Relaxed structures from a DFT study of Ag substituting for Si at the (112)[1-10] symmetric tilt grain boundary in C11b MoSi2

They can include metastable forms and reference structures, such as a clean host or a free molecule. Learned potentials proposed many of the starting structures, and made any amorphous part.

A periodic cell (1 Ag, 27 Mo and 53 Si atoms), relaxed in r2SCAN:
81
Lattice="9.6053 0 0 0 9.6053 0 4.8027 4.8027 11.7272" pbc="T T T"
Si 1.585 1.588 1.285
Si 4.801 1.592 1.295
Si 8.017 1.588 1.285
Si 1.589 4.804 1.295
Si 4.801 4.804 1.286
Si 8.013 4.804 1.295
Si 1.585 8.02 1.285
Si 4.801 8.016 1.295
Si 8.017 8.02 1.286
Si 3.204 3.206 2.615
Si 6.398 3.207 2.614
Si 9.603 3.171 2.629
Si 3.203 6.401 2.614
Si 6.399 6.401 2.615
Si 9.604 6.436 2.629
Si 3.168 9.606 2.629
Si 6.434 9.607 2.629
Ag 9.603 9.607 2.565
Mo 4.8 1.603 3.912
Mo 4.801 4.804 3.91
Mo 8.001 4.804 3.912
Mo 11.206 4.803 3.913
Mo 4.802 8.004 3.913
Mo 1.665 1.668 3.958
Mo 7.936 1.669 3.959
Mo 1.666 7.939 3.959
Mo 7.937 7.94 3.958
Si 3.206 3.208 5.212
Si 6.396 3.208 5.212
Si 9.604 3.204 5.205
Si 3.206 6.399 5.212
Si 6.396 6.399 5.212
Si 9.604 6.403 5.205
Si 3.202 9.606 5.205
Si 6.4 9.606 5.205
Si 9.603 9.607 5.154
Si 4.801 4.804 6.535
Si 8.002 4.803 6.532
Si 11.205 4.804 6.532
Si 4.801 8.005 6.532
Si 8.003 8.006 6.524
Si 11.204 8.006 6.524
Si 4.801 11.208 6.532
Si 8.003 11.207 6.524
Si 11.204 11.207 6.524
Mo 6.402 3.202 7.819
Mo 9.604 3.205 7.826
Mo 12.805 3.202 7.819
Mo 6.403 6.405 7.819
Mo 9.603 6.403 7.826
Mo 12.805 6.406 7.819
Mo 6.399 9.607 7.826
Mo 9.604 9.607 7.807
Mo 12.808 9.606 7.826
Si 4.801 4.804 9.099
Si 8.004 4.804 9.108
Si 11.203 4.804 9.108
Si 4.801 8.007 9.108
Si 8.002 8.005 9.104
Si 11.205 8.005 9.104
Si 4.801 11.206 9.108
Si 8.002 11.208 9.104
Si 11.205 11.208 9.104
Si 6.403 6.405 10.43
Si 9.604 6.407 10.437
Si 12.805 6.406 10.43
Si 6.404 9.607 10.437
Si 9.604 9.607 10.433
Si 12.803 9.606 10.437
Si 6.402 12.807 10.43
Si 9.603 12.806 10.437
Si 12.805 12.808 10.43
Mo 4.801 4.804 11.604
Mo 8.013 4.804 11.721
Mo 11.195 4.804 11.721
Mo 4.801 8.015 11.721
Mo 8.006 8.009 11.721
Mo 11.201 8.009 11.72
Mo 4.801 11.197 11.721
Mo 8.006 11.204 11.72
Mo 11.201 11.204 11.721

A periodic cell (1 Ag, 56 Mo and 111 Si atoms), relaxed in r2SCAN with the first 20 atoms held:
168
Lattice="9.056 0 0 4.528 9.0347 0 0 0 28.2001" pbc="T T T"
Mo 1.132 0.516 0
Mo 5.66 0.516 0
Mo 5.66 5.033 0
Mo 10.188 5.033 0
Si 3.396 4.014 1.13
Si 7.924 4.014 1.13
Si 7.924 8.532 1.13
Si 12.452 8.532 1.13
Si 5.66 2.734 1.343
Si 10.188 2.734 1.343
Si 5.66 7.251 1.343
Si 10.188 7.251 1.343
Si 5.66 2.734 26.857
Si 10.188 2.734 26.857
Si 5.66 7.251 26.857
Si 10.188 7.251 26.857
Si 3.396 4.014 27.07
Si 7.924 4.014 27.07
Si 7.924 8.532 27.07
Si 12.452 8.532 27.07
Mo 3.396 1.693 2.197
Mo 7.924 1.693 2.197
Mo 3.396 6.21 2.196
Mo 7.924 6.21 2.196
Si 1.132 0.557 2.746
Si 5.66 0.557 2.744
Si 5.66 5.075 2.745
Si 10.188 5.074 2.743
Si 3.396 3.955 3.552
Si 7.923 3.955 3.552
Si 7.923 8.473 3.554
Si 12.452 8.473 3.554
Mo 5.659 2.819 4.082
Mo 10.187 2.818 4.084
Mo 5.659 7.336 4.085
Mo 10.187 7.336 4.083
Si 3.395 1.699 4.741
Si 7.923 1.699 4.741
Si 3.396 6.217 4.739
Si 7.923 6.217 4.739
Si 5.659 0.549 5.408
Si 1.131 0.55 5.419
Si 5.659 5.067 5.409
Si 10.187 5.068 5.403
Mo 3.395 3.949 6.078
Mo 7.923 3.948 6.078
Mo 7.921 8.469 6.08
Mo 12.453 8.469 6.08
Si 5.659 2.827 6.698
Si 10.187 2.827 6.697
Si 5.659 7.347 6.697
Si 10.187 7.347 6.698
Si 3.394 1.678 7.392
Si 7.924 1.678 7.392
Si 3.394 6.203 7.392
Si 7.924 6.203 7.392
Mo 1.131 0.557 8.022
Mo 5.659 0.557 7.998
Mo 5.659 5.073 7.999
Mo 10.187 5.078 7.985
Si 3.396 3.962 8.684
Si 7.921 3.962 8.684
Si 7.919 8.481 8.703
Si 12.454 8.481 8.703
Si 10.187 2.802 9.318
Si 5.659 7.335 9.322
Si 10.187 7.32 9.345
Si 5.658 2.808 9.352
Mo 3.397 1.682 9.997
Mo 7.92 1.682 9.997
Mo 3.398 6.21 9.987
Mo 7.919 6.21 9.988
Si 5.658 0.534 10.536
Si 10.187 5.06 10.524
Si 5.659 5.078 10.555
Si 1.131 0.561 10.681
Si 3.393 3.949 11.343
Si 7.924 3.949 11.343
Si 7.903 8.469 11.378
Si 12.47 8.469 11.378
Mo 10.187 2.896 11.801
Mo 5.658 2.799 11.876
Mo 5.658 7.255 11.874
Mo 10.186 7.315 11.886
Si 3.361 1.723 12.691
Si 7.953 1.723 12.689
Si 3.358 6.239 12.731
Si 7.959 6.239 12.732
Si 5.658 0.49 12.956
Si 5.658 4.976 12.965
Si 10.186 5.007 12.962
Ag 1.126 1.505 14.1
Mo 3.366 3.963 14.1
Mo 7.95 3.962 14.1
Si 5.658 8.162 14.1
Mo 8.074 8.402 14.1
Mo 12.298 8.402 14.1
Si 5.658 0.49 15.244
Si 5.658 4.976 15.236
Si 10.186 5.007 15.238
Si 3.361 1.723 15.509
Si 7.953 1.723 15.511
Si 3.358 6.239 15.469
Si 7.959 6.239 15.468
Mo 5.658 2.799 16.324
Mo 5.658 7.255 16.326
Mo 10.186 7.315 16.314
Mo 10.187 2.896 16.399
Si 7.903 8.469 16.822
Si 12.47 8.468 16.822
Si 3.393 3.949 16.857
Si 7.924 3.949 16.857
Si 1.131 0.561 17.519
Si 5.659 5.078 17.646
Si 5.658 0.534 17.664
Si 10.187 5.06 17.676
Mo 3.397 1.682 18.203
Mo 7.92 1.682 18.203
Mo 3.398 6.21 18.212
Mo 7.919 6.21 18.212
Si 5.659 2.808 18.848
Si 10.187 2.802 18.882
Si 5.659 7.335 18.878
Si 10.187 7.32 18.855
Si 3.396 3.962 19.516
Si 7.921 3.962 19.516
Si 7.919 8.481 19.497
Si 12.455 8.481 19.497
Mo 1.131 0.558 20.177
Mo 5.659 0.557 20.202
Mo 5.659 5.073 20.201
Mo 10.187 5.078 20.215
Si 3.394 1.678 20.808
Si 7.924 1.678 20.808
Si 3.394 6.203 20.808
Si 7.924 6.203 20.808
Si 5.659 2.827 21.502
Si 10.187 2.828 21.503
Si 5.659 7.347 21.503
Si 10.187 7.347 21.502
Mo 3.395 3.949 22.122
Mo 7.923 3.949 22.122
Mo 7.921 8.469 22.12
Mo 12.453 8.469 22.12
Si 5.659 0.549 22.792
Si 1.131 0.55 22.781
Si 5.659 5.067 22.791
Si 10.187 5.068 22.797
Si 3.395 1.699 23.459
Si 7.923 1.699 23.459
Si 3.396 6.217 23.461
Si 7.923 6.217 23.46
Mo 5.659 2.819 24.118
Mo 10.187 2.818 24.116
Mo 5.659 7.336 24.115
Mo 10.187 7.336 24.116
Si 3.396 3.955 24.648
Si 7.923 3.955 24.648
Si 7.923 8.473 24.646
Si 12.452 8.473 24.646
Si 1.131 0.557 25.453
Si 5.66 0.557 25.456
Si 5.66 5.075 25.455
Si 10.188 5.074 25.456
Mo 3.395 1.693 26.003
Mo 7.924 1.693 26.003
Mo 3.396 6.21 26.003
Mo 7.924 6.21 26.003

A periodic cell (56 Mo and 112 Si atoms), relaxed in r2SCAN with the first 20 atoms held:
168
Lattice="9.056 0 0 4.528 9.0347 0 0 0 28.2001" pbc="T T T"
Mo 1.132 0.516 0
Mo 5.66 0.516 0
Mo 5.66 5.033 0
Mo 10.188 5.033 0
Si 3.396 4.014 1.13
Si 7.924 4.014 1.13
Si 7.924 8.532 1.13
Si 12.452 8.532 1.13
Si 5.66 2.734 1.343
Si 10.188 2.734 1.343
Si 5.66 7.251 1.343
Si 10.188 7.251 1.343
Si 5.66 2.734 26.857
Si 10.188 2.734 26.857
Si 5.66 7.251 26.857
Si 10.188 7.251 26.857
Si 3.396 4.014 27.07
Si 7.924 4.014 27.07
Si 7.924 8.532 27.07
Si 12.452 8.532 27.07
Mo 3.396 1.692 2.205
Mo 7.924 1.692 2.205
Mo 3.396 6.21 2.205
Mo 7.924 6.21 2.205
Si 5.66 0.559 2.749
Si 10.188 5.076 2.75
Si 1.132 0.558 2.753
Si 5.66 5.077 2.751
Si 3.396 3.955 3.56
Si 7.923 3.955 3.56
Si 7.923 8.473 3.561
Si 12.452 8.473 3.561
Mo 5.66 2.821 4.096
Mo 10.188 2.819 4.098
Mo 5.66 7.338 4.098
Mo 10.188 7.338 4.096
Si 3.395 1.701 4.749
Si 7.924 1.701 4.749
Si 3.396 6.218 4.749
Si 7.923 6.219 4.749
Si 1.131 0.551 5.431
Si 5.659 0.551 5.417
Si 5.659 5.069 5.42
Si 10.187 5.068 5.416
Mo 3.394 3.952 6.095
Mo 7.924 3.952 6.095
Mo 7.922 8.472 6.097
Mo 12.452 8.472 6.097
Si 5.659 2.834 6.709
Si 10.187 2.831 6.708
Si 5.659 7.352 6.713
Si 10.187 7.351 6.709
Si 3.394 1.682 7.406
Si 7.924 1.681 7.404
Si 3.397 6.204 7.403
Si 7.921 6.205 7.403
Mo 1.131 0.563 8.047
Mo 5.659 0.564 8.019
Mo 5.659 5.08 8.02
Mo 10.187 5.081 8.019
Si 3.396 3.968 8.696
Si 7.922 3.968 8.695
Si 7.918 8.487 8.709
Si 12.456 8.487 8.709
Si 10.187 2.791 9.34
Si 5.658 2.818 9.367
Si 10.187 7.332 9.354
Si 5.659 7.353 9.371
Mo 3.391 1.698 10.032
Mo 7.926 1.698 10.031
Mo 3.396 6.215 10.014
Mo 7.922 6.215 10.015
Si 5.658 0.547 10.539
Si 10.187 5.085 10.542
Si 5.658 5.099 10.562
Si 1.132 0.573 10.707
Si 3.401 3.961 11.349
Si 7.914 3.963 11.346
Si 7.897 8.478 11.388
Si 12.477 8.476 11.386
Mo 5.658 2.82 11.9
Mo 10.185 2.879 11.909
Mo 5.659 7.304 11.924
Mo 10.188 7.331 11.892
Si 3.399 1.723 12.718
Si 7.894 1.722 12.693
Si 3.371 6.269 12.743
Si 7.948 6.265 12.743
Si 5.654 0.494 12.958
Si 5.656 5.011 12.972
Si 10.189 5.05 12.972
Si 1.055 1.917 14.1
Mo 3.354 3.967 14.1
Mo 7.967 3.962 14.1
Mo 8.077 8.438 14.1
Mo 12.308 8.448 14.1
Si 5.669 8.584 14.1
Si 5.654 0.494 15.242
Si 5.656 5.011 15.229
Si 10.189 5.05 15.228
Si 3.399 1.722 15.482
Si 7.894 1.722 15.507
Si 3.371 6.269 15.456
Si 7.948 6.264 15.457
Mo 5.658 2.82 16.3
Mo 10.185 2.879 16.291
Mo 5.659 7.304 16.276
Mo 10.188 7.331 16.308
Si 7.897 8.477 16.813
Si 12.477 8.476 16.815
Si 3.401 3.96 16.851
Si 7.915 3.962 16.854
Si 1.132 0.572 17.493
Si 5.658 5.099 17.638
Si 5.658 0.547 17.661
Si 10.187 5.084 17.658
Mo 3.391 1.698 18.168
Mo 7.926 1.698 18.169
Mo 3.396 6.215 18.186
Mo 7.922 6.215 18.185
Si 5.659 2.818 18.833
Si 10.187 7.332 18.846
Si 5.659 7.352 18.829
Si 10.187 2.79 18.861
Si 3.396 3.968 19.504
Si 7.922 3.968 19.505
Si 7.919 8.487 19.491
Si 12.456 8.487 19.491
Mo 1.131 0.563 20.153
Mo 5.659 0.564 20.181
Mo 5.659 5.08 20.18
Mo 10.187 5.081 20.181
Si 3.394 1.682 20.794
Si 7.924 1.681 20.796
Si 3.397 6.204 20.797
Si 7.921 6.204 20.797
Si 5.659 2.834 21.491
Si 10.187 2.83 21.492
Si 5.659 7.351 21.487
Si 10.187 7.351 21.491
Mo 3.394 3.952 22.105
Mo 7.924 3.952 22.105
Mo 7.922 8.472 22.103
Mo 12.453 8.471 22.103
Si 1.132 0.551 22.769
Si 5.66 0.551 22.783
Si 5.66 5.069 22.78
Si 10.188 5.068 22.784
Si 3.396 1.7 23.451
Si 7.924 1.7 23.451
Si 3.396 6.218 23.451
Si 7.923 6.218 23.451
Mo 5.66 2.821 24.104
Mo 10.188 2.819 24.102
Mo 5.66 7.338 24.102
Mo 10.188 7.338 24.104
Si 3.396 3.955 24.64
Si 7.924 3.955 24.64
Si 7.923 8.473 24.639
Si 12.453 8.473 24.639
Si 1.132 0.559 25.447
Si 5.66 5.077 25.449
Si 5.66 0.559 25.451
Si 10.188 5.076 25.45
Mo 3.396 1.692 25.995
Mo 7.924 1.692 25.995
Mo 3.396 6.209 25.995
Mo 7.924 6.209 25.995

A periodic cell (1 Ag, 56 Mo and 111 Si atoms), relaxed in r2SCAN with the first 20 atoms held:
168
Lattice="9.056 0 0 4.528 9.0347 0 0 0 28.2001" pbc="T T T"
Mo 1.132 0.516 0
Mo 5.66 0.516 0
Mo 5.66 5.033 0
Mo 10.188 5.033 0
Si 3.396 4.014 1.13
Si 7.924 4.014 1.13
Si 7.924 8.532 1.13
Si 12.452 8.532 1.13
Si 5.66 2.734 1.343
Si 10.188 2.734 1.343
Si 5.66 7.251 1.343
Si 10.188 7.251 1.343
Si 5.66 2.734 26.857
Si 10.188 2.734 26.857
Si 5.66 7.251 26.857
Si 10.188 7.251 26.857
Si 3.396 4.014 27.07
Si 7.924 4.014 27.07
Si 7.924 8.532 27.07
Si 12.452 8.532 27.07
Mo 3.396 1.693 2.192
Mo 7.924 1.693 2.193
Mo 3.396 6.21 2.193
Mo 7.924 6.211 2.193
Si 1.132 0.556 2.743
Si 5.66 0.556 2.743
Si 5.66 5.074 2.743
Si 10.188 5.074 2.743
Si 3.396 3.955 3.551
Si 7.924 3.955 3.55
Si 7.924 8.472 3.551
Si 12.452 8.472 3.551
Mo 5.66 2.817 4.078
Mo 10.187 2.817 4.078
Mo 5.66 7.335 4.079
Mo 10.187 7.335 4.079
Si 3.396 1.697 4.736
Si 7.924 1.696 4.737
Si 3.396 6.214 4.738
Si 7.924 6.214 4.737
Si 1.132 0.548 5.404
Si 5.659 0.548 5.404
Si 5.659 5.067 5.405
Si 10.188 5.067 5.405
Mo 7.924 3.949 6.071
Mo 3.396 3.95 6.068
Mo 7.924 8.465 6.072
Mo 12.452 8.463 6.074
Si 5.659 2.825 6.694
Si 10.188 2.825 6.694
Si 5.66 7.341 6.699
Si 10.188 7.341 6.699
Si 3.395 1.683 7.382
Si 7.923 1.677 7.383
Si 3.396 6.195 7.396
Si 7.923 6.198 7.389
Mo 1.127 0.55 7.989
Mo 5.664 0.55 7.988
Mo 5.661 5.077 7.991
Mo 10.186 5.077 7.991
Si 3.396 3.953 8.693
Si 7.923 3.957 8.679
Si 7.923 8.471 8.686
Si 12.452 8.468 8.688
Si 5.663 2.809 9.33
Si 10.183 2.809 9.33
Si 5.658 7.324 9.357
Si 10.188 7.325 9.357
Mo 3.395 1.682 9.909
Mo 7.923 1.667 9.964
Mo 3.395 6.187 10.003
Mo 7.923 6.209 9.988
Si 1.147 0.559 10.543
Si 5.644 0.559 10.543
Si 5.662 5.059 10.541
Si 10.185 5.059 10.541
Si 7.923 3.964 11.326
Si 3.395 3.89 11.41
Si 7.923 8.477 11.387
Si 12.451 8.46 11.352
Mo 5.758 2.828 11.842
Mo 10.088 2.828 11.842
Mo 5.649 7.313 11.895
Mo 10.198 7.313 11.894
Si 7.923 1.765 12.741
Ag 3.395 1.756 12.841
Si 3.395 6.285 12.784
Si 7.923 6.275 12.762
Si 1.142 0.482 12.94
Si 5.648 0.482 12.94
Si 5.636 4.983 12.963
Si 10.211 4.983 12.963
Mo 7.923 3.978 14.111
Mo 12.451 8.509 14.117
Mo 3.395 4.101 14.229
Mo 7.923 8.405 14.203
Si 1.155 0.463 15.221
Si 5.636 0.463 15.221
Si 5.657 5.006 15.243
Si 10.19 5.006 15.243
Si 7.923 1.763 15.442
Si 3.396 1.786 15.46
Si 3.396 6.305 15.459
Si 7.923 6.26 15.462
Mo 5.662 2.803 16.325
Mo 10.186 2.803 16.325
Mo 5.656 7.323 16.334
Mo 10.191 7.323 16.334
Si 7.924 3.942 16.849
Si 3.396 3.957 16.863
Si 7.924 8.461 16.865
Si 12.452 8.466 16.852
Si 1.129 0.549 17.658
Si 5.662 0.549 17.658
Si 5.658 5.066 17.665
Si 10.19 5.067 17.665
Mo 3.396 1.685 18.223
Mo 7.924 1.682 18.215
Mo 3.396 6.204 18.235
Mo 7.924 6.199 18.217
Si 5.661 2.806 18.855
Si 10.187 2.806 18.854
Si 5.659 7.324 18.861
Si 10.188 7.324 18.861
Si 3.396 3.957 19.521
Si 7.924 3.954 19.519
Si 7.924 8.474 19.52
Si 12.452 8.474 19.518
Mo 1.132 0.556 20.206
Mo 5.659 0.556 20.206
Mo 5.662 5.072 20.207
Mo 10.186 5.072 20.207
Si 3.396 1.68 20.813
Si 7.924 1.678 20.812
Si 3.396 6.198 20.816
Si 7.924 6.196 20.813
Si 5.659 2.825 21.505
Si 10.188 2.825 21.505
Si 5.66 7.343 21.506
Si 10.187 7.343 21.506
Mo 3.396 3.948 22.127
Mo 7.924 3.947 22.125
Mo 7.924 8.465 22.126
Mo 12.452 8.466 22.127
Si 1.131 0.548 22.796
Si 5.66 0.548 22.796
Si 5.66 5.065 22.797
Si 10.188 5.065 22.797
Si 3.396 1.697 23.464
Si 7.924 1.697 23.463
Si 3.396 6.214 23.464
Si 7.924 6.214 23.463
Mo 5.66 2.817 24.119
Mo 10.188 2.817 24.119
Mo 5.66 7.335 24.119
Mo 10.188 7.335 24.119
Si 3.396 3.954 24.65
Si 7.924 3.954 24.649
Si 7.924 8.471 24.65
Si 12.452 8.472 24.65
Si 1.132 0.556 25.459
Si 5.66 0.556 25.459
Si 5.66 5.073 25.459
Si 10.188 5.073 25.459
Mo 3.396 1.693 26.005
Mo 7.924 1.692 26.005
Mo 3.396 6.21 26.005
Mo 7.924 6.21 26.005

A periodic cell (1 Ag, 56 Mo and 111 Si atoms), relaxed in r2SCAN with the first 20 atoms held:
168
Lattice="9.056 0 0 4.528 9.0347 0 0 0 28.2001" pbc="T T T"
Mo 1.132 0.516 0
Mo 5.66 0.516 0
Mo 5.66 5.033 0
Mo 10.188 5.033 0
Si 3.396 4.014 1.13
Si 7.924 4.014 1.13
Si 7.924 8.532 1.13
Si 12.452 8.532 1.13
Si 5.66 2.734 1.343
Si 10.188 2.734 1.343
Si 5.66 7.251 1.343
Si 10.188 7.251 1.343
Si 5.66 2.734 26.857
Si 10.188 2.734 26.857
Si 5.66 7.251 26.857
Si 10.188 7.251 26.857
Si 3.396 4.014 27.07
Si 7.924 4.014 27.07
Si 7.924 8.532 27.07
Si 12.452 8.532 27.07
Mo 3.396 1.694 2.194
Mo 7.924 1.694 2.193
Mo 3.396 6.211 2.192
Mo 7.924 6.211 2.193
Si 1.132 0.558 2.746
Si 5.66 0.558 2.746
Si 5.66 5.075 2.746
Si 10.188 5.075 2.746
Si 3.396 3.958 3.556
Si 7.924 3.957 3.553
Si 7.924 8.475 3.552
Si 12.452 8.475 3.55
Mo 5.659 2.82 4.08
Mo 10.188 2.82 4.08
Mo 5.66 7.338 4.08
Mo 10.187 7.338 4.08
Si 3.396 1.701 4.741
Si 7.924 1.7 4.739
Si 3.396 6.217 4.738
Si 7.924 6.217 4.74
Si 1.131 0.554 5.408
Si 5.66 0.554 5.408
Si 5.659 5.067 5.407
Si 10.188 5.067 5.407
Mo 3.396 3.954 6.077
Mo 7.923 3.95 6.075
Mo 7.923 8.468 6.077
Mo 12.451 8.472 6.065
Si 5.656 2.829 6.709
Si 10.19 2.829 6.709
Si 5.66 7.345 6.699
Si 10.186 7.345 6.699
Si 3.395 1.687 7.391
Si 7.923 1.682 7.389
Si 3.395 6.206 7.384
Si 7.923 6.197 7.393
Mo 1.132 0.56 7.994
Mo 5.658 0.56 7.994
Mo 5.668 5.075 7.997
Mo 10.178 5.075 7.997
Si 7.923 3.949 8.69
Si 3.395 3.974 8.736
Si 7.923 8.466 8.69
Si 12.451 8.481 8.676
Si 5.639 2.803 9.376
Si 10.206 2.803 9.376
Si 5.661 7.333 9.35
Si 10.185 7.333 9.35
Mo 3.395 6.298 9.923
Mo 3.395 1.613 9.954
Mo 7.923 1.681 9.989
Mo 7.923 6.198 9.999
Si 1.128 0.545 10.546
Si 5.662 0.545 10.546
Si 5.642 5.068 10.532
Si 10.204 5.068 10.532
Si 12.451 8.45 11.337
Si 7.923 3.943 11.351
Ag 3.395 4.032 11.435
Si 7.923 8.465 11.358
Mo 5.755 2.748 11.934
Mo 10.09 2.748 11.935
Mo 5.667 7.315 11.901
Mo 10.178 7.316 11.901
Si 3.395 1.798 12.754
Si 7.923 1.754 12.781
Si 3.394 6.296 12.797
Si 7.923 6.273 12.756
Si 5.622 4.977 12.946
Si 10.222 4.978 12.946
Si 1.125 0.468 12.966
Si 5.663 0.468 12.966
Mo 7.922 3.988 14.134
Mo 7.922 8.49 14.119
Mo 12.45 8.49 14.124
Mo 3.394 3.977 14.249
Si 1.135 0.48 15.232
Si 5.654 0.48 15.232
Si 5.667 4.991 15.225
Si 10.177 4.991 15.225
Si 7.923 1.764 15.446
Si 7.923 6.277 15.441
Si 3.395 1.751 15.454
Si 3.395 6.277 15.468
Mo 5.66 2.799 16.323
Mo 10.185 2.799 16.323
Mo 5.66 7.321 16.316
Mo 10.186 7.321 16.316
Si 7.923 3.942 16.848
Si 7.923 8.456 16.848
Si 3.395 3.943 16.867
Si 12.451 8.459 16.852
Si 1.13 0.544 17.66
Si 5.66 0.544 17.66
Si 5.658 5.063 17.657
Si 10.188 5.063 17.657
Mo 3.395 1.678 18.209
Mo 7.923 1.678 18.211
Mo 3.395 6.2 18.219
Mo 7.923 6.198 18.209
Si 5.659 2.802 18.853
Si 10.187 2.802 18.853
Si 5.66 7.319 18.851
Si 10.186 7.319 18.851
Si 3.395 3.953 19.519
Si 7.923 3.953 19.515
Si 7.923 8.468 19.516
Si 12.451 8.47 19.517
Mo 1.132 0.552 20.2
Mo 5.658 0.552 20.2
Mo 5.66 5.069 20.2
Mo 10.187 5.069 20.2
Si 3.395 1.675 20.811
Si 7.923 1.675 20.81
Si 3.395 6.194 20.811
Si 7.923 6.193 20.808
Si 5.659 2.823 21.502
Si 10.187 2.823 21.502
Si 5.66 7.34 21.502
Si 10.187 7.34 21.502
Mo 3.395 3.945 22.122
Mo 7.923 3.945 22.121
Mo 7.923 8.462 22.121
Mo 12.451 8.463 22.121
Si 1.131 0.545 22.794
Si 5.66 0.545 22.794
Si 5.66 5.062 22.794
Si 10.187 5.062 22.794
Si 3.396 1.695 23.461
Si 7.923 1.695 23.461
Si 3.396 6.212 23.461
Si 7.923 6.212 23.461
Mo 5.66 2.816 24.116
Mo 10.187 2.816 24.116
Mo 5.66 7.333 24.115
Mo 10.188 7.333 24.115
Si 3.396 3.952 24.648
Si 7.924 3.953 24.648
Si 7.923 8.47 24.648
Si 12.452 8.47 24.648
Si 1.132 0.555 25.458
Si 5.66 0.555 25.458
Si 5.66 5.072 25.458
Si 10.188 5.072 25.458
Mo 3.396 1.692 26.002
Mo 7.924 1.692 26.002
Mo 3.396 6.209 26.003
Mo 7.924 6.209 26.002

A periodic cell (1 Ag, 56 Mo and 111 Si atoms), relaxed in r2SCAN with the first 20 atoms held:
168
Lattice="9.056 0 0 4.528 9.0347 0 0 0 28.2001" pbc="T T T"
Mo 1.132 0.516 0
Mo 5.66 0.516 0
Mo 5.66 5.033 0
Mo 10.188 5.033 0
Si 3.396 4.014 1.13
Si 7.924 4.014 1.13
Si 7.924 8.532 1.13
Si 12.452 8.532 1.13
Si 5.66 2.734 1.343
Si 10.188 2.734 1.343
Si 5.66 7.251 1.343
Si 10.188 7.251 1.343
Si 5.66 2.734 26.857
Si 10.188 2.734 26.857
Si 5.66 7.251 26.857
Si 10.188 7.251 26.857
Si 3.396 4.014 27.07
Si 7.924 4.014 27.07
Si 7.924 8.532 27.07
Si 12.452 8.532 27.07
Mo 3.397 1.695 2.191
Mo 7.923 1.695 2.191
Mo 3.395 6.213 2.193
Mo 7.924 6.213 2.193
Si 1.132 0.558 2.744
Si 5.66 0.559 2.749
Si 5.66 5.075 2.747
Si 10.188 5.078 2.749
Si 3.395 3.959 3.554
Si 7.924 3.959 3.554
Si 7.923 8.476 3.555
Si 12.452 8.476 3.555
Mo 5.659 2.822 4.08
Mo 10.187 2.824 4.07
Mo 5.659 7.338 4.076
Mo 10.187 7.338 4.081
Si 3.396 1.703 4.742
Si 7.923 1.703 4.741
Si 3.395 6.218 4.744
Si 7.923 6.218 4.744
Si 1.131 0.559 5.391
Si 5.659 0.554 5.413
Si 5.659 5.073 5.412
Si 10.187 5.069 5.412
Mo 3.397 3.959 6.075
Mo 7.921 3.96 6.075
Mo 7.931 8.468 6.074
Mo 12.443 8.468 6.074
Si 5.659 2.831 6.702
Si 10.187 2.825 6.707
Si 5.659 7.345 6.702
Si 10.187 7.346 6.709
Si 3.394 1.691 7.396
Si 7.924 1.691 7.396
Si 3.394 6.208 7.403
Si 7.923 6.209 7.403
Mo 1.131 0.555 7.897
Mo 5.659 0.558 7.995
Mo 5.659 5.083 8.003
Mo 10.187 5.072 8.008
Si 3.389 3.957 8.693
Si 7.928 3.958 8.693
Si 7.896 8.497 8.713
Si 12.477 8.497 8.712
Si 5.658 2.833 9.344
Si 10.186 2.778 9.394
Si 5.658 7.311 9.374
Si 10.186 7.329 9.361
Mo 3.487 1.735 9.989
Mo 7.83 1.735 9.989
Mo 3.383 6.202 10.009
Mo 7.934 6.202 10.009
Si 5.658 0.549 10.544
Ag 1.13 0.505 10.563
Si 5.658 5.075 10.558
Si 10.186 5.051 10.555
Si 3.395 3.952 11.353
Si 7.921 3.952 11.353
Si 7.912 8.463 11.376
Si 12.461 8.463 11.375
Mo 5.658 2.803 11.912
Mo 10.186 7.327 11.916
Mo 10.186 2.888 11.968
Mo 5.658 7.221 11.979
Si 3.376 1.769 12.739
Si 7.94 1.769 12.739
Si 3.394 6.278 12.773
Si 7.921 6.278 12.773
Si 1.13 0.468 12.949
Si 5.658 0.492 12.968
Si 5.657 4.974 12.984
Si 10.186 5.039 12.987
Mo 3.393 3.976 14.13
Mo 7.922 3.976 14.13
Mo 7.931 8.491 14.14
Mo 12.44 8.491 14.14
Si 1.13 0.469 15.221
Si 5.658 0.469 15.232
Si 5.658 4.994 15.242
Si 10.185 4.992 15.242
Si 3.396 1.757 15.437
Si 7.92 1.757 15.437
Si 3.391 6.275 15.448
Si 7.925 6.274 15.448
Mo 5.658 2.799 16.317
Mo 10.186 2.797 16.312
Mo 5.658 7.317 16.319
Mo 10.186 7.314 16.322
Si 3.395 3.937 16.849
Si 7.921 3.937 16.849
Si 7.921 8.456 16.85
Si 12.45 8.456 16.85
Si 1.13 0.542 17.653
Si 5.658 0.543 17.658
Si 5.658 5.06 17.663
Si 10.186 5.059 17.661
Mo 3.394 1.678 18.207
Mo 7.922 1.678 18.207
Mo 3.394 6.194 18.21
Mo 7.922 6.194 18.21
Si 10.186 2.798 18.848
Si 5.658 2.799 18.85
Si 5.658 7.319 18.851
Si 10.186 7.317 18.853
Si 3.394 3.95 19.514
Si 7.922 3.95 19.514
Si 7.922 8.468 19.514
Si 12.45 8.468 19.514
Mo 1.13 0.55 20.198
Mo 5.658 0.55 20.198
Mo 5.658 5.067 20.2
Mo 10.186 5.067 20.199
Si 3.394 1.674 20.807
Si 7.923 1.674 20.807
Si 3.395 6.191 20.809
Si 7.922 6.191 20.809
Si 5.658 2.821 21.501
Si 10.186 2.82 21.5
Si 5.658 7.338 21.501
Si 10.187 7.338 21.501
Mo 3.395 3.943 22.119
Mo 7.923 3.943 22.119
Mo 7.923 8.461 22.119
Mo 12.451 8.461 22.119
Si 1.131 0.543 22.793
Si 5.659 0.543 22.793
Si 5.659 5.061 22.793
Si 10.187 5.061 22.793
Si 3.395 1.694 23.46
Si 7.923 1.694 23.46
Si 3.395 6.211 23.46
Si 7.923 6.211 23.46
Mo 5.659 2.815 24.114
Mo 10.187 2.815 24.114
Mo 5.659 7.332 24.114
Mo 10.187 7.332 24.114
Si 3.395 3.951 24.647
Si 7.923 3.951 24.647
Si 7.923 8.469 24.647
Si 12.451 8.469 24.647
Si 1.131 0.554 25.458
Si 5.659 0.554 25.458
Si 5.66 5.072 25.458
Si 10.188 5.072 25.458
Mo 3.396 1.691 26.001
Mo 7.924 1.691 26.001
Mo 3.396 6.208 26.001
Mo 7.923 6.208 26.001
